Relaxed surfaces of Ti19AsS36 (P-3m1)

Miller indices refer to the conventional cell with roughly a = 10.3 Å, c = 11.9 Å. A slab's termination, or an adsorbate's site, needn't be the most stable one. Unless it was free, the lattice is the bulk crystal's, which may come from another functional.

A (10-12) slab (3 As, 108 S and 57 Ti atoms), relaxed in r2SCAN:
168
Lattice="10.2757 0 0 0 21.4401 0 0 0 30.7447" pbc="T T F"
S 1.777 3.577 7.387
S 8.498 3.577 7.387
S 5.138 3.526 7.472
Ti 0 4.939 8.202
S 5.138 6.657 8.24
Ti 3.47 5.047 8.32
Ti 6.806 5.047 8.32
S 1.656 6.675 8.576
S 8.62 6.675 8.576
S 0 1.023 8.971
S 3.439 0.979 8.997
S 6.836 0.979 8.997
S 1.68 11.825 9.053
S 8.596 11.825 9.053
S 5.138 12.002 9.073
Ti 1.764 2.496 9.665
Ti 5.138 2.544 9.698
Ti 8.512 2.496 9.665
Ti 3.256 13.277 9.986
Ti 7.02 13.277 9.986
Ti 0 13.352 9.998
S 1.7 14.949 10.093
S 5.138 14.891 10.103
S 8.576 14.949 10.093
Ti 0 6.705 10.337
S 0 4.204 10.378
S 3.431 4.181 10.41
S 6.845 4.181 10.41
S 0 9.185 10.483
S 3.432 9.218 10.547
S 6.844 9.218 10.547
As 5.138 17.091 10.629
S 1.733 19.97 10.629
S 8.543 19.97 10.629
S 5.138 20.019 10.664
Ti 0 0.106 11.229
Ti 5.138 10.746 11.207
Ti 3.435 0.171 11.284
Ti 6.841 0.171 11.284
Ti 1.725 10.737 11.271
Ti 8.551 10.737 11.271
S 1.697 1.735 11.906
S 8.578 1.735 11.906
S 5.138 1.741 11.955
S 0 12.353 12.037
S 3.399 12.364 12.047
S 6.876 12.364 12.047
S 1.722 6.643 12.138
S 8.554 6.643 12.138
S 5.138 6.689 12.174
S 3.477 17.401 12.247
S 6.798 17.401 12.247
S 0 17.463 12.265
Ti 0 8.238 12.738
Ti 3.476 8.287 12.818
Ti 6.799 8.287 12.818
Ti 1.629 19.098 12.848
Ti 8.647 19.098 12.848
Ti 5.138 19.199 12.961
S 1.723 9.886 13.497
S 5.138 9.905 13.464
S 8.553 9.886 13.497
S 0 20.689 13.521
S 3.394 20.731 13.614
S 6.881 20.731 13.614
S 0 4.23 13.895
S 3.426 4.237 13.872
S 6.849 4.237 13.872
S 1.713 14.983 13.974
S 5.138 14.982 13.993
S 8.563 14.983 13.974
Ti 1.719 5.812 14.505
Ti 8.557 5.812 14.505
Ti 5.138 5.891 14.481
Ti 3.405 16.513 14.643
Ti 6.871 16.513 14.643
Ti 0 16.631 14.584
S 0 7.455 15.105
S 3.416 7.46 15.074
S 6.86 7.46 15.074
S 1.742 18.206 15.111
S 8.533 18.206 15.111
S 5.138 18.25 15.234
As 0 9.998 15.372
Ti 5.138 20.718 15.372
S 5.138 1.746 15.51
S 1.742 1.791 15.634
S 8.533 1.791 15.634
S 0 12.541 15.64
S 3.416 12.537 15.671
S 6.86 12.537 15.671
Ti 3.405 3.483 16.102
Ti 6.871 3.483 16.102
Ti 0 3.365 16.161
Ti 1.719 14.185 16.239
Ti 8.557 14.185 16.239
Ti 5.138 14.105 16.264
S 1.713 5.013 16.771
S 5.138 5.014 16.752
S 8.563 5.013 16.771
S 0 15.766 16.849
S 3.426 15.76 16.873
S 6.849 15.76 16.873
S 3.394 20.706 17.13
S 6.881 20.706 17.13
S 1.723 10.11 17.248
S 8.553 10.11 17.248
S 0 20.747 17.223
S 5.138 10.091 17.28
Ti 5.138 0.797 17.784
Ti 1.629 0.898 17.897
Ti 8.647 0.898 17.897
Ti 3.476 11.709 17.927
Ti 6.799 11.709 17.927
Ti 0 11.758 18.007
S 0 2.533 18.48
S 3.477 2.596 18.498
S 6.798 2.596 18.498
S 5.138 13.308 18.571
S 1.722 13.354 18.607
S 8.554 13.354 18.607
S 0 7.643 18.707
S 3.399 7.633 18.698
S 6.876 7.633 18.698
S 1.697 18.261 18.838
S 5.138 18.255 18.789
S 8.578 18.261 18.838
Ti 1.725 9.259 19.474
Ti 5.138 9.25 19.538
Ti 8.551 9.259 19.474
Ti 3.435 19.825 19.461
Ti 6.841 19.825 19.461
Ti 0 19.89 19.516
S 1.733 0.027 20.116
S 8.543 0.027 20.116
As 5.138 2.905 20.116
S 5.138 21.417 20.08
S 3.432 10.778 20.198
S 6.844 10.778 20.198
S 0 10.811 20.262
S 3.431 15.815 20.335
S 6.845 15.815 20.335
Ti 0 13.292 20.408
S 0 15.792 20.367
S 5.138 5.106 20.642
S 1.7 5.047 20.652
S 8.576 5.047 20.652
Ti 0 6.644 20.747
Ti 3.256 6.72 20.759
Ti 7.02 6.72 20.759
Ti 5.138 17.453 21.047
Ti 1.764 17.5 21.08
Ti 8.512 17.5 21.08
S 5.138 7.995 21.672
S 1.68 8.172 21.692
S 8.596 8.172 21.692
S 3.439 19.018 21.748
S 6.836 19.018 21.748
S 0 18.974 21.774
S 1.656 13.322 22.169
S 8.62 13.322 22.169
Ti 3.47 14.949 22.425
Ti 6.806 14.949 22.425
S 5.138 13.34 22.504
Ti 0 15.058 22.542
S 5.138 16.471 23.273
S 1.777 16.419 23.357
S 8.498 16.419 23.357

A (10-10) slab (2 As, 72 S and 38 Ti atoms), relaxed in r2SCAN:
112
Lattice="10.2757 0 0 0 11.9544 0 0 0 31.5056" pbc="T T F"
S 5.138 3.496 7.023
S 5.138 9.564 7.036
S 1.712 4.072 7.199
S 8.564 4.072 7.199
S 1.707 10.264 7.186
S 8.569 10.264 7.186
Ti 3.332 3.058 8.414
Ti 6.944 3.058 8.414
Ti 3.283 9.227 8.397
Ti 6.992 9.227 8.397
Ti 0 3.139 8.483
Ti 0 9.288 8.481
S 1.687 7.707 9.246
S 8.589 7.707 9.246
S 1.692 1.566 9.299
S 8.584 1.566 9.299
S 5.138 7.596 9.293
S 5.138 1.432 9.365
S 3.425 4.355 10.328
S 6.851 4.355 10.328
S 3.4 10.563 10.316
S 6.876 10.563 10.316
S 0 4.408 10.387
S 0 10.543 10.38
As 5.138 6.317 11.187
Ti 5.138 0.038 11.342
Ti 5.138 2.837 11.378
Ti 1.661 2.904 11.386
Ti 8.615 2.904 11.386
Ti 1.651 9.028 11.378
Ti 8.624 9.028 11.378
Ti 5.138 9.15 11.365
S 3.4 1.437 12.33
S 6.876 1.437 12.33
S 0 1.495 12.319
S 0 7.585 12.275
S 3.378 7.604 12.295
S 6.897 7.604 12.295
S 1.73 4.322 13.286
S 5.138 4.305 13.311
S 8.546 4.322 13.286
S 1.719 10.452 13.269
S 5.138 10.53 13.319
S 8.557 10.452 13.269
Ti 0 2.953 14.33
Ti 3.391 9.02 14.318
Ti 6.884 9.02 14.318
Ti 0 9.055 14.266
Ti 3.429 2.928 14.38
Ti 6.847 2.928 14.38
S 1.702 7.589 15.236
S 5.138 7.612 15.235
S 8.574 7.589 15.236
S 1.71 1.505 15.275
S 5.138 1.492 15.286
S 8.565 1.505 15.275
S 3.428 10.45 16.231
S 6.848 10.45 16.231
S 0 10.463 16.219
S 0 4.343 16.27
S 3.436 4.365 16.269
S 6.84 4.365 16.269
Ti 1.709 9.026 17.125
Ti 8.567 9.026 17.125
Ti 1.747 2.934 17.187
Ti 5.138 2.899 17.239
Ti 8.529 2.934 17.187
Ti 5.138 9.001 17.176
S 0 1.424 18.187
S 3.419 1.503 18.236
S 6.857 1.503 18.236
S 0 7.65 18.194
S 3.408 7.632 18.219
S 6.867 7.632 18.219
S 1.76 4.351 19.211
S 5.138 4.37 19.23
S 8.516 4.351 19.211
S 1.738 10.517 19.176
S 5.138 10.459 19.186
S 8.537 10.517 19.176
Ti 0 2.805 20.141
Ti 3.487 2.927 20.127
Ti 6.789 2.927 20.127
Ti 0 9.118 20.128
Ti 3.477 9.05 20.12
Ti 6.799 9.05 20.12
Ti 0 11.916 20.164
As 0 5.637 20.318
S 5.138 1.411 21.126
S 5.138 7.546 21.119
S 1.738 1.391 21.19
S 8.538 1.391 21.19
S 1.713 7.6 21.177
S 8.563 7.6 21.177
S 0 10.522 22.14
S 0 4.358 22.213
S 3.446 10.389 22.206
S 6.829 10.389 22.206
S 3.451 4.248 22.26
S 6.824 4.248 22.26
Ti 5.138 2.667 23.025
Ti 5.138 8.815 23.023
Ti 1.854 2.727 23.109
Ti 8.421 2.727 23.109
Ti 1.806 8.897 23.091
Ti 8.47 8.897 23.091
S 3.431 1.69 24.319
S 6.845 1.69 24.319
S 3.426 7.882 24.307
S 6.85 7.882 24.307
S 0 2.39 24.469
S 0 8.458 24.482

A (10-11) slab (4 As, 144 S and 76 Ti atoms), relaxed in r2SCAN:
224
Lattice="15.7638 0 0 -6.6982 19.4291 0 0 0 28.9766" pbc="T T F"
As 4.352 1.499 7.658
S -0.038 7.258 7.73
S -2.252 13.69 7.733
S 2.244 0.773 7.809
S 13.779 2.988 7.891
S 1.132 4.063 7.851
S 12.657 6.195 7.905
S 11.564 9.424 7.883
S -1.104 10.488 7.85
S 10.439 12.64 7.915
S 9.348 15.852 7.901
S -3.299 16.928 7.857
S 8.446 19.214 7.852
Ti -2.005 8.403 8.239
Ti -3.097 11.577 8.244
Ti 0.118 2.083 8.287
Ti -0.906 5.204 8.25
Ti -4.2 14.775 8.259
Ti -5.32 17.861 8.292
S 5.701 0.188 9.041
S 4.607 3.364 9.037
S 6.676 7.759 9.018
S 3.333 17.431 9.002
S 2.501 9.875 9.126
S 1.355 13.193 9.129
S 8.92 1.301 9.167
S 7.827 4.473 9.169
S 3.587 6.687 9.156
S 5.63 11.048 9.195
S 4.542 14.2 9.194
S 0.241 16.37 9.161
Ti 6.854 2.363 9.438
Ti 5.732 5.774 9.418
Ti 3.44 12.057 9.44
Ti 1.368 18.413 9.414
Ti 4.628 8.86 9.522
Ti 2.403 15.304 9.52
S 11.298 3.899 10.128
S 7.965 13.612 10.147
S 12.513 0.676 10.168
S 10.232 7.154 10.209
S 9.12 10.393 10.216
S 6.928 16.89 10.175
Ti 13.5 2.845 10.346
Ti 12.396 6.146 10.276
Ti 11.248 9.312 10.299
Ti 10.209 12.517 10.285
Ti 7.949 19.044 10.29
Ti 9.044 15.795 10.358
S -0.009 1.867 10.536
S -1.154 5.083 10.513
S -2.244 8.298 10.516
S -3.346 11.509 10.521
S -4.465 14.718 10.523
S -5.552 17.959 10.541
Ti 9.032 3.113 10.823
Ti 5.693 12.832 10.839
S 3.495 1.203 11.524
S 2.36 4.426 11.519
S 1.251 7.67 11.509
S 0.176 10.933 11.491
S -0.984 14.163 11.521
S -2.109 17.397 11.531
Ti 3.396 6.583 11.649
Ti 2.265 9.792 11.632
Ti 1.123 13.116 11.636
Ti 5.584 0.101 11.71
S 6.809 2.347 11.733
Ti 4.458 3.361 11.705
S 5.638 5.558 11.674
S 3.47 12.066 11.731
Ti 0.036 16.338 11.654
S 1.169 18.528 11.671
S 4.54 8.805 11.762
S 2.306 15.295 11.76
S 10.135 1.657 12.52
S 9 4.926 12.532
S 6.787 11.388 12.55
S 5.666 14.657 12.536
S 4.62 17.894 12.546
Ti 12.407 0.599 12.634
Ti 11.17 3.842 12.579
S 7.948 8.176 12.589
Ti 7.83 13.579 12.594
Ti 6.796 16.89 12.641
S 13.453 2.838 12.724
S 12.321 6.06 12.72
Ti 10.12 7.168 12.662
S 11.219 9.299 12.725
Ti 9.043 10.305 12.669
S 10.104 12.534 12.733
S 9.006 15.781 12.737
S 7.903 19.032 12.697
S 1.274 2.249 13.933
S 0.172 5.499 13.904
Ti 1.259 7.701 13.947
S -0.933 8.735 13.907
S -2.048 11.985 13.915
S -3.162 15.209 13.926
S -4.301 18.438 13.941
S 5.67 0.156 14.034
Ti 3.419 1.178 14.008
S 4.553 3.373 14.028
Ti 2.376 4.41 13.955
S 3.422 6.603 14.013
S 2.326 9.862 13.991
Ti 0.109 10.908 13.956
S 1.219 13.094 13.998
Ti -0.949 14.146 13.958
S 0.078 16.342 14.019
Ti -2.097 17.423 13.966
As 13.586 4.753 14.491
As 10.262 14.338 14.485
S 3.531 15.717 14.949
S 2.414 18.934 14.943
S 12.385 0.653 15.036
Ti 10.181 1.668 15.01
S 8.006 2.748 14.958
Ti 9.033 4.944 15.019
S 6.865 5.996 14.978
Ti 7.975 8.183 15.02
S 5.758 9.228 14.985
Ti 6.825 11.39 15.029
S 4.662 12.487 14.964
Ti 5.708 14.681 15.022
S 6.81 16.842 15.044
Ti 4.665 17.912 14.969
S 11.246 3.882 15.051
S 10.132 7.106 15.062
S 9.017 10.356 15.069
S 7.912 13.592 15.073
S -0.923 3.309 16.24
S -2.02 6.557 16.244
S 0.181 0.059 16.28
Ti 1.288 2.201 16.335
Ti -0.959 8.786 16.308
S -3.135 9.792 16.251
Ti -2.036 11.922 16.315
S -4.237 13.031 16.257
S -5.369 16.253 16.253
Ti -4.323 18.492 16.343
S 3.464 1.196 16.431
S 2.417 4.433 16.44
Ti 0.254 5.512 16.383
S 1.297 7.703 16.427
S 0.136 10.915 16.388
S -0.916 14.164 16.444
Ti -3.086 15.248 16.397
S -2.051 17.434 16.456
S 5.778 3.796 17.217
S 4.614 7.024 17.246
S 3.544 10.285 17.215
S 1.275 16.744 17.243
S 6.915 0.563 17.306
Ti 8.047 2.752 17.323
Ti 6.961 5.975 17.34
Ti 5.819 9.298 17.345
Ti 4.688 12.507 17.327
S 2.446 13.533 17.302
Ti 3.626 15.73 17.271
Ti 2.5 18.99 17.267
S 10.193 1.693 17.445
S 9.068 4.928 17.456
S 7.908 8.158 17.486
S 6.833 11.421 17.467
S 5.723 14.665 17.458
S 4.589 17.888 17.453
Ti 2.391 6.259 18.138
Ti -0.948 15.978 18.154
S 13.636 1.131 18.436
S 8.093 17.224 18.441
S 12.549 4.373 18.454
S 11.43 7.581 18.456
S 10.328 10.793 18.461
S 9.238 14.007 18.463
Ti -0.96 3.295 18.619
Ti -5.416 16.245 18.631
Ti 0.135 0.046 18.686
Ti -2.125 6.574 18.691
Ti -3.164 9.779 18.678
Ti -4.313 12.944 18.701
S 1.156 2.2 18.802
S 0.119 5.479 18.83
S -1.036 8.697 18.76
S -2.148 11.937 18.768
S -3.214 15.191 18.849
S -4.429 18.415 18.809
Ti 5.681 3.787 19.457
Ti 4.644 7.034 19.537
Ti 3.456 10.231 19.454
Ti 1.23 16.727 19.538
Ti 6.716 0.677 19.563
Ti 2.351 13.316 19.558
S 7.843 2.72 19.816
S 3.541 4.891 19.783
S 6.729 5.898 19.848
S 2.454 8.043 19.782
S 4.497 12.403 19.82
S 0.257 14.618 19.807
S -0.836 17.789 19.81
S 5.583 9.215 19.851
S 3.477 15.726 19.94
S 2.382 18.903 19.936
S 4.75 1.66 19.974
S 1.407 11.332 19.959
Ti 13.404 1.23 20.685
Ti 12.284 4.316 20.718
Ti 11.181 7.514 20.733
Ti 10.089 10.687 20.738
Ti 8.99 13.887 20.726
Ti 7.966 17.008 20.69
S 11.383 2.162 21.12
S 14.5 3.239 21.075
S 13.409 6.451 21.061
S 9.188 8.603 21.126
S 12.284 9.667 21.094
S 11.19 12.896 21.072
S 6.952 15.027 21.126
S 10.068 16.103 21.086
S 8.703 19.306 21.125
S 10.336 5.401 21.243
S 8.122 11.832 21.246
S 5.84 18.317 21.168
As 3.731 17.591 21.318

A (10-11) slab (2 As, 72 S and 38 Ti atoms), relaxed in r2SCAN with the first 38 atoms held:
112
Lattice="10.2757 0 0 5.1378 14.903 0 0 0 28.4651" pbc="T T F"
S 10.276 7.237 11.658
S 5.138 10.218 12.625
S 8.546 10.153 12.584
S 12.006 10.153 12.584
Ti 10.276 11.852 12.604
Ti 6.785 11.951 12.673
Ti 13.766 11.951 12.673
S 5.138 13.676 12.722
S 8.564 13.669 12.724
S 11.988 13.669 12.724
S 1.724 1.975 13.887
S 5.138 1.966 13.874
S 8.552 1.975 13.887
Ti 3.395 3.722 13.875
Ti 6.88 3.722 13.875
Ti 10.276 3.665 13.905
S 5.138 5.398 13.976
S 8.566 5.414 13.977
S 11.985 5.414 13.977
As 10.276 14.384 14.488
S 3.428 8.45 15
S 6.847 8.45 15
S 10.276 8.467 15.001
Ti 8.533 10.143 15.102
Ti 12.018 10.143 15.102
Ti 5.138 10.199 15.071
S 6.861 11.89 15.089
S 10.276 11.898 15.103
S 13.69 11.89 15.089
S 3.426 0.196 16.253
S 6.85 0.196 16.253
S 10.276 0.189 16.255
Ti 1.648 1.914 16.303
Ti 8.628 1.914 16.303
Ti 5.138 2.013 16.373
S 10.276 3.646 16.352
S 3.408 3.712 16.393
S 6.868 3.712 16.393
As 10.276 4.607 7.604
S 10.276 2.381 7.743
S 3.442 2.411 7.847
S 6.834 2.411 7.847
S 8.593 14.016 7.895
S 11.958 14.016 7.895
S 5.138 14.215 7.853
Ti 1.888 0.795 8.296
Ti 8.387 0.795 8.296
Ti 5.138 0.861 8.291
S 8.598 5.506 9.014
S 11.954 5.506 9.014
S 5.138 8.861 9.04
S 5.138 5.593 9.092
S 8.586 8.934 9.18
S 11.965 8.934 9.18
Ti 3.507 7.295 9.425
Ti 6.769 7.295 9.425
Ti 10.276 7.315 9.382
S 10.276 11.975 10.144
S 6.836 12.046 10.207
S 13.715 12.046 10.207
Ti 5.138 13.726 10.304
Ti 8.543 13.717 10.346
Ti 12.008 13.717 10.346
S 1.737 0.619 10.542
S 5.138 0.593 10.54
S 8.539 0.619 10.542
Ti 10.276 9.59 10.845
S 3.424 3.7 11.46
S 6.851 3.7 11.46
S 10.276 3.726 11.457
Ti 8.544 5.349 11.616
Ti 12.008 5.349 11.616
Ti 5.138 5.382 11.603
S 3.421 7.169 11.673
S 6.855 7.169 11.673
S 5.138 6.626 17.248
S 8.576 6.652 17.231
S 11.976 6.652 17.231
Ti 10.276 8.443 17.383
Ti 3.386 8.476 17.385
Ti 6.889 8.476 17.385
S 5.138 10.098 17.523
S 8.561 10.143 17.51
S 11.99 10.143 17.51
Ti 5.138 4.261 18.102
S 6.849 13.259 18.491
S 10.276 13.274 18.511
S 13.702 13.259 18.491
Ti 3.386 0.111 18.728
Ti 6.89 0.111 18.728
Ti 10.276 0.165 18.709
S 1.716 1.827 18.746
S 8.56 1.827 18.746
S 5.138 1.877 18.804
Ti 8.605 6.517 19.489
Ti 11.947 6.517 19.489
Ti 5.138 6.631 19.547
S 3.477 4.883 19.756
S 6.798 4.883 19.756
S 10.276 8.24 19.791
S 3.371 8.206 19.874
S 6.904 8.206 19.874
S 10.276 5.031 20.105
Ti 6.834 13.017 20.775
Ti 10.276 13.033 20.791
Ti 13.717 13.017 20.775
S 5.138 14.775 21.097
S 8.558 14.799 21.074
S 11.993 14.799 21.074
S 5.138 11.509 21.177
S 8.561 11.574 21.314
S 11.99 11.574 21.314
